Relaxed crystal structures

Sr2Pb2Ti3O10 (Fmm2), relaxed in r2SCAN:
{"group": "Fmm2", "cell": {"a": 28.585, "b": 5.542, "c": 5.59}, "sites": [["Sr", "8d", 0.0673, 0, 0.505], ["Pb", "8d", 0.2026, 0, 0.5466], ["Ti", "4a", 0, 0, 0.0067], ["Ti", "8d", 0.1368, 0, 0.0124], ["O", "8c", 0, 0.2494, 0.2363], ["O", "8d", 0.0681, 0, 0.9841], ["O", "16e", 0.1353, 0.2528, 0.231], ["O", "8d", 0.2049, 0, 0.9692]]}

Sr2Pb2Ti3O10 (Imm2), relaxed in r2SCAN:
{"group": "Imm2", "cell": {"a": 28.639, "b": 3.888, "c": 3.995}, "sites": [["Sr", "4c", 0.4327, 0, 0.005], ["Pb", "4c", 0.2974, 0, 0.0679], ["Ti", "2a", 0, 0, 0.0066], ["Ti", "4c", 0.1364, 0, 0.0132], ["O", "2a", 0, 0, 0.4706], ["O", "2b", 0, 0.5, 0.9719], ["O", "4c", 0.0679, 0, 0.9706], ["O", "4c", 0.1343, 0, 0.4677], ["O", "4c", 0.3644, 0, 0.4603], ["O", "4c", 0.2044, 0, 0.9433]]}

Tl2Sr2TiNb2O10 (I4/mmm), relaxed in PBEsol:
{"group": "I4/mmm", "cell": {"a": 3.939, "c": 30.58}, "sites": [["Sr", "4e", 0, 0, 0.4383], ["Tl", "4e", 0, 0, 0.2908], ["Ti", "2a", 0, 0, 0], ["Nb", "4e", 0, 0, 0.1321], ["O", "4c", 0, 0.5, 0], ["O", "4e", 0, 0, 0.0631], ["O", "8g", 0, 0.5, 0.125], ["O", "4e", 0, 0, 0.193]]}

Tl2Sr2TiNb2O10 (Fmm2), relaxed in r2SCAN:
{"group": "Fmm2", "cell": {"a": 30.957, "b": 5.601, "c": 5.618}, "sites": [["Sr", "8d", 0.0613, 0, 0.505], ["Tl", "8d", 0.208, 0, 0.5219], ["Ti", "4a", 0, 0, 0.009], ["Nb", "8d", 0.1307, 0, 0.0062], ["O", "8c", 0, 0.2484, 0.2367], ["O", "8d", 0.0625, 0, 0.9841], ["O", "16e", 0.124, 0.2523, 0.237], ["O", "8d", 0.1906, 0, 0.984]]}

Tl2Sr2TiNb2O10 (Ccc2), relaxed in r2SCAN:
{"group": "Ccc2", "cell": {"a": 5.578, "b": 31.417, "c": 5.587}, "sites": [["Tl", "8d", 0.2458, 0.0429, 0], ["Sr", "8d", 0.2493, 0.1898, 0.0252], ["Ti", "4c", 0.25, 0.25, 0.5246], ["Nb", "8d", 0.2484, 0.3789, 0.529], ["O", "8d", 0.0031, 0.2546, 0.2962], ["O", "8d", 0.0259, 0.3664, 0.2757], ["O", "8d", 0.035, 0.1208, 0.8354], ["O", "8d", 0.1892, 0.4367, 0.5502], ["O", "8d", 0.2102, 0.1883, 0.554]]}

CsTlSr2TiNb2O10 (Cc), relaxed in r2SCAN:
{"group": "Cc", "cell": {"a": 5.614, "b": 32.307, "c": 5.626, "beta": 91.03}, "sites": [["Tl", "4a", 0.2673, 0.053, 0.0107], ["Cs", "4a", 0.2785, 0.4581, 0.0176], ["Sr", "4a", 0.2512, 0.1915, 0.0261], ["Sr", "4a", 0.2539, 0.3086, 0.0262], ["Ti", "4a", 0.2531, 0.2502, 0.523], ["Nb", "4a", 0.2546, 0.3749, 0.5281], ["Nb", "4a", 0.2561, 0.1255, 0.5287], ["O", "4a", -0.0006, 0.2552, 0.2966], ["O", "4a", 0.4928, 0.2476, 0.2984], ["O", "4a", 0.0164, 0.3616, 0.2788], ["O", "4a", 0.4732, 0.1334, 0.2752], ["O", "4a", 0.0221, 0.1281, 0.8257], ["O", "4a", 0.4693, 0.3754, 0.8241], ["O", "4a", 0.1988, 0.4315, 0.5216], ["O", "4a", 0.2839, 0.0692, 0.5777], ["O", "4a", 0.2112, 0.1902, 0.5413], ["O", "4a", 0.2785, 0.3097, 0.5655]]}

RbTlSr2TiNb2O10 (Cc), relaxed in r2SCAN:
{"group": "Cc", "cell": {"a": 5.611, "b": 30.869, "c": 5.615, "beta": 90.72}, "sites": [["Tl", "4a", 0.2629, 0.0442, 0.0194], ["Rb", "4a", 0.2714, 0.4586, 0.0287], ["Sr", "4a", 0.2511, 0.1887, 0.0258], ["Sr", "4a", 0.254, 0.3113, 0.0264], ["Ti", "4a", 0.2529, 0.2501, 0.523], ["Nb", "4a", 0.2544, 0.3811, 0.5299], ["Nb", "4a", 0.2555, 0.1193, 0.5293], ["O", "4a", 0.0002, 0.2546, 0.2959], ["O", "4a", 0.4943, 0.2471, 0.2971], ["O", "4a", 0.0181, 0.3686, 0.2772], ["O", "4a", 0.4753, 0.1283, 0.2746], ["O", "4a", 0.0226, 0.122, 0.8234], ["O", "4a", 0.4703, 0.38, 0.8233], ["O", "4a", 0.2074, 0.4406, 0.5307], ["O", "4a", 0.2801, 0.0602, 0.5646], ["O", "4a", 0.215, 0.1874, 0.545], ["O", "4a", 0.2779, 0.3126, 0.5591]]}

Rb2Sr2TiNb2O10 (Ccc2), relaxed in r2SCAN:
{"group": "Ccc2", "cell": {"a": 5.639, "b": 30.288, "c": 5.649}, "sites": [["Rb", "8d", 0.2474, 0.0431, 0.028], ["Sr", "8d", 0.2486, 0.1875, 0.0166], ["Ti", "4c", 0.25, 0.25, 0.5107], ["Nb", "8d", 0.2504, 0.3832, 0.5206], ["O", "8d", 0.0028, 0.2519, 0.287], ["O", "8d", 0.0101, 0.3752, 0.2746], ["O", "8d", 0.0123, 0.1216, 0.7968], ["O", "8d", 0.243, 0.4441, 0.5328], ["O", "8d", 0.2349, 0.1864, 0.5407]]}

Rb2Sr2GeNb2O10 (Ccce), relaxed in r2SCAN:
{"group": "Ccce", "origin": 2, "cell": {"a": 5.605, "b": 30.062, "c": 5.605}, "sites": [["Rb", "8f", 0, 0.5435, 0.25], ["Sr", "8f", 0, 0.6898, 0.25], ["Ge", "4a", 0, 0.25, 0.25], ["Nb", "8f", 0, 0.118, 0.25], ["O", "8c", 0.25, 0.75, 0], ["O", "8f", 0, 0.0567, 0.25], ["O", "8f", 0, 0.1889, 0.25], ["O", "16i", 0.2349, 0.1242, 0.5151]]}

Cs2Sr2TiNb2O10 (Fmm2), relaxed in r2SCAN:
{"group": "Fmm2", "cell": {"a": 31.78, "b": 5.671, "c": 5.689}, "sites": [["Sr", "8d", 0.0596, 0, 0.505], ["Cs", "8d", 0.2047, 0, 0.491], ["Ti", "4a", 0, 0, 0.0108], ["Nb", "8d", 0.1261, 0, 0.0024], ["O", "8c", 0, 0.2462, 0.2298], ["O", "8d", 0.0604, 0, 0.9745], ["O", "16e", 0.1203, 0.2504, 0.2323], ["O", "8d", 0.1841, 0, 0.9847]]}

Cs2Sr2TiTa2O10 (Fmm2), relaxed in r2SCAN:
{"group": "Fmm2", "cell": {"a": 32.051, "b": 5.64, "c": 5.647}, "sites": [["Sr", "8d", 0.0592, 0, 0.505], ["Cs", "8d", 0.2052, 0, 0.4952], ["Ti", "4a", 0, 0, 0.014], ["Ta", "8d", 0.1256, 0, 0.9978], ["O", "8c", 0, 0.2477, 0.2392], ["O", "8d", 0.0602, 0, 0.9884], ["O", "16e", 0.1196, 0.2499, 0.2441], ["O", "8d", 0.1835, 0, 0.9939]]}

Rb2Sr2GeNb2O10 (P4/mmm), relaxed in r2SCAN:
{"group": "P4/mmm", "cell": {"a": 3.964, "c": 30.066}, "sites": [["Rb", "2h", 0.5, 0.5, 0.2678], ["Rb", "2g", 0, 0, 0.3547], ["Sr", "1c", 0.5, 0.5, 0], ["Sr", "2h", 0.5, 0.5, 0.1216], ["Sr", "1b", 0, 0, 0.5], ["Ge", "2g", 0, 0, 0.0616], ["Nb", "2g", 0, 0, 0.1935], ["Nb", "2h", 0.5, 0.5, 0.4297], ["O", "1a", 0, 0, 0], ["O", "4i", 0, 0.5, 0.0617], ["O", "2g", 0, 0, 0.1226], ["O", "4i", 0, 0.5, 0.1871], ["O", "2g", 0, 0, 0.2548], ["O", "2h", 0.5, 0.5, 0.3682], ["O", "4i", 0, 0.5, 0.4363], ["O", "1d", 0.5, 0.5, 0.5]]}

Rb2Sr2GeNb2O10 (I4/mmm), relaxed in r2SCAN:
{"group": "I4/mmm", "cell": {"a": 3.968, "c": 30.016}, "sites": [["Rb", "4e", 0, 0, 0.2936], ["Sr", "4e", 0, 0, 0.4397], ["Ge", "2a", 0, 0, 0], ["Nb", "4e", 0, 0, 0.1321], ["O", "4c", 0, 0.5, 0], ["O", "4e", 0, 0, 0.0611], ["O", "4e", 0, 0, 0.1934], ["O", "8g", 0, 0.5, 0.1257]]}

Rb2Sr2GeNb2O10 (I4mm), relaxed in r2SCAN:
{"group": "I4mm", "cell": {"a": 3.951, "c": 30.817}, "sites": [["Rb", "2a", 0, 0, 0.7053], ["Rb", "2a", 0, 0, 0.2882], ["Sr", "2a", 0, 0, 0.5819], ["Sr", "2a", 0, 0, 0.4376], ["Ge", "2a", 0, 0, 0.1432], ["Nb", "2a", 0, 0, 0.0066], ["Nb", "2a", 0, 0, 0.8687], ["O", "4b", 0, 0.5, 0.0026], ["O", "2a", 0, 0, 0.0675], ["O", "2a", 0, 0, 0.9404], ["O", "4b", 0, 0.5, 0.1309], ["O", "4b", 0, 0.5, 0.8776], ["O", "2a", 0, 0, 0.1997], ["O", "2a", 0, 0, 0.8099]]}
